Relaxed structures from a DFT study of CO on Te's site in free-standing monolayer 2H-MoTe2

They can include metastable forms and reference structures, such as a clean host or a free molecule. Learned potentials proposed many of the starting structures, and made any amorphous part.

A slab (CMo81OTe161, charge -1, net moment 1 μB), relaxed in r2SCAN+rVV10:
244
Lattice="31.8562 0 0 -15.9281 27.5883 0 0 0 20" pbc="T T F"
Te 0.031 2.026 7.997
Te 3.597 2.016 8.183
Te 1.744 5.109 8.234
Te -14.106 26.531 8.183
Te -10.567 26.537 8.237
Te 14.145 26.588 8.234
Te 7.107 2.033 8.273
Te 10.633 2.038 8.315
Te 14.163 2.04 8.337
Te 17.695 2.04 8.347
Te 21.225 2.042 8.34
Te 24.752 2.043 8.307
Te 5.302 5.106 8.278
Te 8.848 5.107 8.316
Te 12.386 5.109 8.336
Te 15.922 5.11 8.346
Te 19.458 5.111 8.346
Te 22.994 5.11 8.345
Te 26.524 5.122 8.304
Te -3.551 8.196 8.307
Te -0.019 8.162 8.306
Te 3.52 8.16 8.324
Te 7.067 8.173 8.327
Te 10.61 8.176 8.341
Te 14.15 8.177 8.35
Te 21.228 8.179 8.345
Te 24.769 8.185 8.345
Te -1.772 11.235 8.35
Te 1.764 11.232 8.337
Te 5.3 11.231 8.346
Te 23.001 11.247 8.346
Te -5.315 11.251 8.34
Te -7.078 14.309 8.346
Te -3.535 14.305 8.346
Te 0.003 14.301 8.349
Te 17.691 14.311 8.35
Te 21.234 14.309 8.346
Te -8.844 17.368 8.337
Te -5.299 17.365 8.342
Te 15.922 17.377 8.341
Te 19.467 17.372 8.336
Te -10.607 20.427 8.315
Te -7.061 20.424 8.326
Te -3.523 20.426 8.339
Te 10.622 20.448 8.346
Te 14.154 20.447 8.327
Te 17.699 20.438 8.315
Te -12.365 23.483 8.273
Te -8.819 23.48 8.294
Te -5.285 23.487 8.319
Te -1.753 23.491 8.339
Te 5.314 23.5 8.349
Te 8.853 23.51 8.337
Te 12.391 23.525 8.324
Te 15.927 23.509 8.277
Te -7.046 26.551 8.294
Te -3.52 26.557 8.326
Te 0.009 26.56 8.342
Te 3.542 26.562 8.346
Te 7.082 26.57 8.35
Te 10.62 26.589 8.307
Te 28.359 2.114 8.393
Te -1.81 5.036 8.393
Te 17.689 8.178 8.352
Te 8.84 11.239 8.352
Te 12.379 11.243 8.354
Te 15.919 11.245 8.353
Te 19.46 11.245 8.352
Te 3.539 14.299 8.356
Te 7.076 14.303 8.358
Te 10.613 14.308 8.358
Te 14.15 14.311 8.354
Te -1.76 17.364 8.351
Te 1.777 17.365 8.356
Te 5.313 17.368 8.359
Te 8.849 17.375 8.359
Te 12.384 17.379 8.352
Te 0.013 20.428 8.35
Te 3.547 20.432 8.356
Te 7.084 20.439 8.356
Te 1.78 23.495 8.351
Mo 0.07 0.088 9.915
Mo 1.729 2.96 9.915
Mo 5.307 3.043 10.038
Mo -14.14 24.536 10.038
Mo -12.354 27.568 9.991
Mo 21.232 0.004 10.138
Mo 24.795 0.02 10.124
Mo 28.333 0.002 10.085
Mo -1.477 2.896 10.134
Mo 8.848 3.052 10.096
Mo 12.386 3.059 10.124
Mo 15.923 3.063 10.138
Mo 19.461 3.066 10.139
Mo 22.999 3.053 10.13
Mo 26.458 3.107 10.116
Mo 0.006 6.115 10.085
Mo 3.509 6.073 10.071
Mo 7.061 6.113 10.099
Mo 10.608 6.124 10.124
Mo 14.15 6.129 10.138
Mo 17.689 6.131 10.142
Mo 21.225 6.135 10.138
Mo 24.774 6.133 10.127
Mo 28.236 6.187 10.116
Mo -5.303 9.21 10.13
Mo -1.778 9.171 10.124
Mo 1.744 9.177 10.116
Mo 5.292 9.174 10.124
Mo 8.834 9.186 10.134
Mo 12.376 9.195 10.142
Mo 15.918 9.2 10.145
Mo 19.461 9.2 10.143
Mo 22.997 9.204 10.138
Mo 3.531 12.246 10.141
Mo -7.083 12.267 10.139
Mo -3.546 12.264 10.138
Mo 0.005 12.255 10.138
Mo 7.068 12.253 10.146
Mo 10.609 12.261 10.149
Mo 14.15 12.266 10.148
Mo 17.69 12.268 10.145
Mo 21.232 12.269 10.142
Mo -8.85 15.332 10.137
Mo -5.305 15.327 10.14
Mo -1.766 15.321 10.144
Mo 1.769 15.321 10.148
Mo 12.384 15.335 10.149
Mo 15.923 15.338 10.142
Mo 19.465 15.335 10.138
Mo -10.615 18.397 10.124
Mo -7.072 18.39 10.13
Mo -3.533 18.388 10.139
Mo 0.007 18.388 10.147
Mo 10.621 18.407 10.146
Mo 14.16 18.41 10.134
Mo 17.698 18.405 10.124
Mo -12.377 21.465 10.095
Mo -8.837 21.453 10.106
Mo -5.298 21.452 10.123
Mo -1.761 21.452 10.138
Mo 1.776 21.454 10.147
Mo 5.313 21.461 10.148
Mo 8.858 21.472 10.141
Mo 12.399 21.483 10.125
Mo 15.934 21.482 10.099
Mo -10.598 24.519 10.063
Mo -7.063 24.514 10.097
Mo -3.529 24.515 10.123
Mo 0.006 24.519 10.139
Mo 3.546 24.523 10.144
Mo 7.087 24.521 10.138
Mo 10.622 24.555 10.116
Mo 14.193 24.578 10.071
Mo -8.835 27.573 10.063
Mo -5.3 27.58 10.106
Mo -1.765 27.583 10.13
Mo 1.772 27.583 10.14
Mo 5.308 15.323 10.152
Mo 8.845 15.329 10.152
Mo 3.543 18.39 10.152
Mo 7.082 18.396 10.152
C 0.221 1.916 10.984
Te 3.467 2.014 11.781
Te 28.348 2.086 11.823
Te 1.717 4.94 11.818
Te -1.791 5.06 11.823
Te -14.169 26.644 11.781
Te -10.631 26.574 11.838
Te 14.278 26.697 11.818
Te 7.048 2.025 11.861
Te 10.603 2.033 11.903
Te 14.149 2.038 11.925
Te 17.693 2.042 11.932
Te 21.234 2.045 11.932
Te 24.766 2.043 11.94
Te 5.274 5.058 11.865
Te 8.823 5.087 11.898
Te 12.372 5.1 11.922
Te 15.918 5.106 11.933
Te 19.461 5.109 11.934
Te 23.004 5.107 11.919
Te 26.535 5.116 11.937
Te -0.008 8.12 11.91
Te 3.506 8.101 11.888
Te 7.055 8.141 11.913
Te -3.545 8.184 11.94
Te 10.601 8.16 11.927
Te 14.146 8.171 11.935
Te 17.69 8.176 11.936
Te 21.234 8.176 11.934
Te 24.777 8.178 11.919
Te -5.313 11.242 11.932
Te -1.769 11.219 11.918
Te 1.763 11.206 11.926
Te 5.294 11.208 11.93
Te 8.836 11.225 11.935
Te 12.379 11.237 11.939
Te 15.921 11.244 11.94
Te 19.463 11.245 11.936
Te 23.003 11.245 11.934
Te -7.08 14.31 11.932
Te -3.538 14.301 11.936
Te 0 14.291 11.938
Te 3.536 14.288 11.939
Te 7.075 14.295 11.943
Te 10.616 14.307 11.943
Te 14.156 14.315 11.939
Te 17.695 14.317 11.934
Te 21.235 14.315 11.933
Te -8.849 17.381 11.924
Te -5.308 17.372 11.931
Te -1.767 17.366 11.937
Te 1.773 17.364 11.943
Te 5.313 17.368 11.945
Te 8.855 17.379 11.943
Te 12.395 17.389 11.935
Te 15.931 17.393 11.927
Te 19.467 17.389 11.922
Te -7.078 20.442 11.914
Te -3.537 20.435 11.928
Te 0.004 20.433 11.939
Te 3.546 20.436 11.943
Te 7.092 20.447 11.939
Te -10.618 20.455 11.903
Te 10.639 20.465 11.93
Te 14.175 20.474 11.913
Te 17.703 20.469 11.898
Te -12.388 23.537 11.861
Te -8.851 23.51 11.883
Te -5.31 23.501 11.909
Te -1.768 23.499 11.928
Te 1.775 23.501 11.937
Te 5.321 23.508 11.938
Te 8.875 23.524 11.927
Te 12.435 23.566 11.888
Te 15.955 23.558 11.865
Te -7.088 26.563 11.883
Te -3.544 26.562 11.914
Te -0.001 26.564 11.931
Te 3.544 26.567 11.937
Te 7.098 26.576 11.918
Te 10.662 26.6 11.91
O -0.445 2.3 12.003

A slab (CMo36OTe71, charge -2), relaxed in rev-vdW-DF2:
109
Lattice="21.2289 0 0 -10.6145 18.3848 0 0 0 20" pbc="T T F"
Te 0.055 2.011 7.977
Te 3.614 2.006 8.155
Te 7.106 2.024 8.245
Te 1.737 5.096 8.216
Te -7.045 14.283 8.244
Te -8.776 17.316 8.156
Te -5.245 17.327 8.213
Te 8.838 17.397 8.215
Te 10.615 2.033 8.275
Te 14.135 2.043 8.255
Te 5.293 5.1 8.254
Te 8.832 5.104 8.28
Te 12.362 5.102 8.301
Te 15.872 5.136 8.261
Te -0.02 8.134 8.279
Te -3.547 8.187 8.255
Te 3.517 8.153 8.298
Te 7.059 8.175 8.293
Te 10.602 8.178 8.288
Te 14.147 8.192 8.301
Te -5.298 11.24 8.275
Te -1.756 11.211 8.306
Te 1.775 11.219 8.296
Te 5.305 11.237 8.299
Te 8.834 11.248 8.292
Te 12.379 11.248 8.28
Te -3.502 14.278 8.265
Te 0.026 14.284 8.284
Te 3.555 14.302 8.296
Te 7.081 14.327 8.298
Te 10.613 14.316 8.253
Te -1.733 17.342 8.265
Te 1.797 17.364 8.306
Te 5.329 17.399 8.278
Te 17.746 2.153 8.412
Te -1.837 5.004 8.412
Mo 0.103 0.069 9.909
Mo 1.761 2.94 9.909
Mo 5.316 3.032 10.029
Mo -8.814 15.329 10.029
Mo -7.028 18.357 9.982
Mo 14.183 0.029 10.102
Mo 17.711 0.008 10.084
Mo 8.839 3.049 10.079
Mo 12.371 3.029 10.095
Mo 15.777 3.142 10.099
Mo 0.003 6.107 10.084
Mo 3.504 6.068 10.062
Mo 7.052 6.115 10.081
Mo 10.586 6.134 10.094
Mo 14.13 6.141 10.095
Mo 17.551 6.215 10.099
Mo -5.284 9.221 10.095
Mo -1.779 9.151 10.102
Mo 1.74 9.172 10.098
Mo 5.29 9.186 10.102
Mo 8.835 9.199 10.098
Mo 12.364 9.214 10.093
Mo -7.066 12.269 10.078
Mo -3.535 12.257 10.09
Mo 0.016 12.252 10.101
Mo 3.542 12.254 10.106
Mo 7.073 12.275 10.102
Mo 10.614 12.284 10.081
Mo -5.278 15.313 10.053
Mo -1.747 15.308 10.084
Mo 1.781 15.309 10.101
Mo 5.31 15.356 10.098
Mo 8.88 15.38 10.062
Mo -3.516 18.363 10.053
Mo 0.001 18.382 10.09
Mo -1.402 2.853 10.157
C 0.262 1.892 10.98
Te 3.485 2.004 11.793
Te 17.709 2.13 11.812
Te 1.713 4.925 11.822
Te -1.836 5.048 11.812
Te -8.838 17.429 11.792
Te -5.308 17.364 11.844
Te 8.975 17.503 11.822
Te 7.054 2.021 11.866
Te 10.596 2.034 11.902
Te 14.129 2.046 11.944
Te 5.273 5.057 11.865
Te 8.819 5.094 11.89
Te 12.359 5.102 11.89
Te 15.868 5.138 11.936
Te -0.013 8.112 11.913
Te 3.507 8.107 11.883
Te -3.552 8.19 11.944
Te 7.06 8.156 11.898
Te 10.604 8.177 11.903
Te 14.145 8.195 11.89
Te -1.765 11.217 11.891
Te 1.772 11.213 11.909
Te 5.309 11.234 11.911
Te -5.309 11.256 11.902
Te 8.85 11.257 11.898
Te 12.382 11.264 11.89
Te -7.068 14.33 11.866
Te -3.53 14.303 11.887
Te 0.01 14.294 11.908
Te 3.559 14.308 11.909
Te 7.117 14.358 11.883
Te 10.64 14.353 11.865
Te -1.768 17.355 11.887
Te 1.787 17.369 11.891
Te 5.352 17.404 11.913
O -0.41 2.28 12.023

A slab (CMo81OTe161, charge -2), relaxed in r2SCAN+rVV10:
244
Lattice="31.8562 0 0 -15.9281 27.5883 0 0 0 20" pbc="T T F"
Te 0.058 2.01 7.99
Te 3.624 2.002 8.173
Te 1.734 5.098 8.24
Te -14.08 26.514 8.173
Te -10.546 26.525 8.235
Te 14.15 26.603 8.24
Te 7.122 2.024 8.272
Te 10.639 2.032 8.32
Te 14.165 2.036 8.345
Te 21.216 2.037 8.347
Te 24.744 2.049 8.306
Te 5.298 5.098 8.285
Te 8.846 5.103 8.322
Te 12.385 5.106 8.344
Te 26.49 5.142 8.306
Te -0.033 8.141 8.32
Te -3.561 8.201 8.306
Te 3.508 8.151 8.337
Te 7.059 8.169 8.338
Te -5.315 11.262 8.347
Te -8.839 17.369 8.345
Te 19.468 17.375 8.344
Te -10.599 20.424 8.32
Te -7.052 20.42 8.332
Te -3.515 20.423 8.348
Te 17.702 20.441 8.322
Te 14.153 20.456 8.338
Te -12.35 23.474 8.272
Te -8.805 23.472 8.295
Te -5.274 23.481 8.324
Te -1.746 23.487 8.348
Te 12.393 23.54 8.338
Te 15.931 23.516 8.285
Te -7.032 26.543 8.295
Te -3.512 26.551 8.332
Te 10.632 26.612 8.32
Te 17.691 2.035 8.356
Te 28.369 2.16 8.441
Te -1.845 5.006 8.441
Te 15.919 5.107 8.355
Te 19.451 5.108 8.356
Te 22.979 5.104 8.359
Te 10.605 8.174 8.351
Te 14.146 8.177 8.36
Te 17.686 8.178 8.362
Te 21.226 8.181 8.354
Te 24.767 8.201 8.359
Te -1.775 11.228 8.369
Te 1.757 11.222 8.351
Te 5.293 11.225 8.359
Te 8.834 11.238 8.365
Te 12.375 11.244 8.366
Te 15.916 11.247 8.364
Te 19.458 11.248 8.362
Te 23 11.255 8.355
Te -7.076 14.315 8.356
Te -3.532 14.308 8.357
Te 0.003 14.297 8.363
Te 3.536 14.294 8.373
Te 7.072 14.301 8.374
Te 10.609 14.311 8.371
Te 14.148 14.314 8.366
Te 17.69 14.314 8.36
Te 21.234 14.314 8.354
Te -5.294 17.366 8.351
Te -1.755 17.363 8.364
Te 1.779 17.363 8.371
Te 5.313 17.368 8.375
Te 8.848 17.378 8.374
Te 12.383 17.385 8.365
Te 15.921 17.382 8.351
Te 0.018 20.426 8.362
Te 3.551 20.431 8.371
Te 7.087 20.444 8.373
Te 10.623 20.457 8.359
Te 1.784 23.492 8.364
Te 5.318 23.503 8.363
Te 8.858 23.521 8.351
Te 0.012 26.555 8.351
Te 3.541 26.559 8.357
Te 7.087 26.577 8.37
Mo 0.11 0.066 9.908
Mo 1.767 2.937 9.908
Mo 5.324 3.027 10.038
Mo -14.117 24.529 10.038
Mo -12.332 27.556 9.986
Mo 24.802 0.036 10.137
Mo 28.34 0.015 10.101
Mo 8.855 3.045 10.099
Mo 22.985 3.034 10.139
Mo 12.388 3.055 10.131
Mo 15.919 3.06 10.146
Mo 19.453 3.061 10.149
Mo 26.401 3.146 10.124
Mo -0.001 6.103 10.101
Mo 3.503 6.061 10.078
Mo 7.059 6.107 10.105
Mo 10.606 6.121 10.131
Mo 14.146 6.127 10.146
Mo 21.21 6.138 10.146
Mo 24.753 6.145 10.133
Mo 28.174 6.217 10.124
Mo -5.294 9.231 10.139
Mo -1.788 9.157 10.136
Mo 1.731 9.168 10.129
Mo 5.285 9.168 10.136
Mo 8.828 9.182 10.144
Mo 22.987 9.216 10.146
Mo -7.083 12.277 10.149
Mo -3.551 12.272 10.15
Mo -8.849 15.337 10.146
Mo 19.465 15.339 10.146
Mo -10.61 18.398 10.131
Mo -7.067 18.391 10.138
Mo -3.529 18.389 10.15
Mo 14.16 18.417 10.144
Mo 17.7 18.408 10.131
Mo -8.827 21.449 10.111
Mo -5.29 21.449 10.13
Mo -1.756 21.45 10.149
Mo -12.368 21.463 10.099
Mo 12.401 21.493 10.136
Mo 15.939 21.487 10.105
Mo -10.582 24.508 10.063
Mo -7.052 24.507 10.1
Mo -3.522 24.511 10.13
Mo 0.008 24.515 10.15
Mo 10.624 24.571 10.129
Mo 14.201 24.59 10.078
Mo -8.818 27.564 10.063
Mo -5.291 27.574 10.111
Mo -1.762 27.578 10.138
Mo 21.222 0.005 10.15
Mo -1.397 2.85 10.164
Mo 17.681 6.129 10.151
Mo 12.372 9.194 10.152
Mo 15.914 9.2 10.154
Mo 19.457 9.202 10.152
Mo 3.525 12.239 10.155
Mo 7.062 12.249 10.159
Mo 0.004 12.254 10.152
Mo 10.605 12.261 10.16
Mo 14.147 12.268 10.158
Mo 17.687 12.272 10.154
Mo 21.23 12.277 10.151
Mo -5.301 15.333 10.151
Mo -1.765 15.322 10.157
Mo 1.767 15.32 10.163
Mo 5.305 15.322 10.167
Mo 8.843 15.33 10.166
Mo 12.382 15.339 10.16
Mo 15.922 15.342 10.152
Mo 0.009 18.388 10.16
Mo 3.544 18.39 10.167
Mo 7.082 18.398 10.167
Mo 10.621 18.413 10.159
Mo 1.778 21.452 10.16
Mo 5.314 21.463 10.163
Mo 8.861 21.481 10.155
Mo 3.546 24.522 10.157
Mo 7.088 24.523 10.152
Mo 1.769 27.578 10.151
C 0.264 1.891 10.97
Te 3.488 1.998 11.782
Te 28.346 2.136 11.812
Te 1.711 4.912 11.818
Te -1.836 5.038 11.812
Te -14.145 26.634 11.782
Te -10.616 26.565 11.836
Te 14.299 26.716 11.818
Te 7.059 2.015 11.864
Te 10.607 2.027 11.908
Te 14.148 2.035 11.933
Te 17.688 2.038 11.942
Te 21.224 2.043 11.945
Te 5.27 5.044 11.866
Te 8.821 5.081 11.903
Te 12.369 5.096 11.928
Te 15.914 5.104 11.942
Te 19.455 5.107 11.942
Te 22.991 5.104 11.921
Te 26.5 5.136 11.948
Te -0.022 8.099 11.925
Te 3.495 8.087 11.895
Te 7.048 8.132 11.921
Te 10.596 8.156 11.934
Te 14.143 8.169 11.943
Te 17.688 8.175 11.943
Te 21.231 8.178 11.942
Te 24.773 8.191 11.921
Te -1.775 11.21 11.924
Te 1.755 11.195 11.94
Te 5.288 11.2 11.942
Te 8.831 11.22 11.945
Te 12.376 11.236 11.948
Te 15.919 11.245 11.948
Te 19.462 11.248 11.943
Te -5.315 11.252 11.945
Te 23.002 11.252 11.942
Te -7.079 14.316 11.941
Te -3.538 14.304 11.949
Te 14.155 14.318 11.948
Te 17.695 14.321 11.942
Te 21.235 14.32 11.942
Te -8.846 17.383 11.933
Te -5.305 17.374 11.942
Te -1.765 17.365 11.949
Te 12.396 17.395 11.945
Te 15.933 17.399 11.935
Te 19.469 17.393 11.928
Te -7.071 20.44 11.921
Te -3.533 20.434 11.938
Te -10.61 20.454 11.908
Te 10.643 20.475 11.942
Te 14.18 20.484 11.921
Te 17.708 20.474 11.903
Te -12.374 23.533 11.864
Te -8.839 23.506 11.887
Te -5.303 23.497 11.916
Te -1.765 23.496 11.938
Te 1.777 23.5 11.949
Te 8.88 23.537 11.94
Te 12.442 23.584 11.896
Te 15.965 23.568 11.866
Te -7.078 26.556 11.887
Te -3.539 26.557 11.921
Te -0.001 26.56 11.942
Te 3.542 26.566 11.95
Te 7.102 26.586 11.924
Te 10.673 26.623 11.925
Te 24.758 2.052 11.962
O -0.396 2.273 12.01
Te -3.557 8.187 11.962
Te -0.002 14.288 11.953
Te 3.533 14.282 11.951
Te 7.072 14.293 11.955
Te 10.614 14.308 11.954
Te 1.773 17.362 11.957
Te 5.314 17.368 11.959
Te 8.856 17.382 11.956
Te 0.006 20.432 11.951
Te 3.548 20.437 11.957
Te 7.095 20.453 11.951
Te 5.323 23.512 11.953
